Relaxed structures: Fm-3m HgF2(111) on R-3m YOF(0001)

1 cell of HgF2(111) on 1 of YOF(0001), with [01-1] along [1-210]; the film is strained by −3.4% and −3.4% in the plane and +5.6% along its normal. The learned potential PET-MAD placed the film on the substrate, for up to three pairs of terminations. DFT then relaxed up to 6 Å on each side of the interface, with the rest of the substrate held and the rest of the film rigid, and the same atoms of each slab alone.

The interface (20 F, 7 Hg, 6 O and 6 Y atoms), relaxed in r2SCAN+rVV10:
39
Lattice="3.786 0 0 -1.893 3.2788 0 0 0 56" pbc="T T F"
F 1.896 1.097 7.482
Y 0 2.186 8.545
O 0.002 0 9.116
O 0.001 2.186 10.801
Y 3.785 0.001 11.363
F 1.893 1.093 12.423
F 0 0 13.779
Y 1.893 1.093 14.825
O 0 2.186 15.381
O 1.893 1.093 17.098
Y 0 2.186 17.654
F 0 0 18.7
F 0.001 2.185 20.066
Y -1.892 3.277 21.115
O 1.894 1.091 21.675
O -1.891 3.277 23.382
Y 1.895 1.091 23.947
F 0.002 2.184 24.958
F 1.896 1.09 26.425
Hg 0.005 2.183 27.362
F -1.888 3.277 28.217
F 0.006 2.181 29.847
Hg -1.89 3.273 30.715
F 1.896 1.088 31.572
F -1.89 3.274 33.207
Hg 1.896 1.088 34.067
F 0.002 2.181 34.927
F 1.897 1.088 36.584
Hg 0.003 2.181 37.445
F 1.895 3.274 38.304
F 0.003 2.181 39.961
Hg -1.89 3.274 40.822
F 1.895 1.088 41.682
F -1.89 3.274 43.339
Hg 1.897 1.088 44.205
F 0.004 2.18 45.048
F 1.889 1.088 46.712
Hg -0.007 2.18 47.586
F 1.884 3.272 48.436

The strained slab of Fm-3m HgF2(111) alone (14 F and 7 Hg atoms), relaxed in r2SCAN+rVV10:
21
Lattice="3.786 0 0 -1.893 3.2788 0 0 0 35.84" pbc="T T F"
F 1.894 1.096 6.953
Hg 0.002 2.189 7.81
F 0.002 0.002 8.668
F 0.005 2.185 10.313
Hg -1.889 3.276 11.18
F 1.899 1.089 12.038
F -1.887 3.275 13.683
Hg 1.899 1.089 14.543
F 0.005 2.182 15.403
F 1.899 1.089 17.06
Hg 0.006 2.182 17.921
F -1.888 3.275 18.78
F 0.006 2.182 20.437
Hg -1.887 3.275 21.298
F 1.898 1.089 22.158
F -1.887 3.275 23.815
Hg 1.899 1.089 24.681
F 0.007 2.181 25.524
F 1.891 1.089 27.189
Hg -0.005 2.181 28.062
F 1.887 3.273 28.912
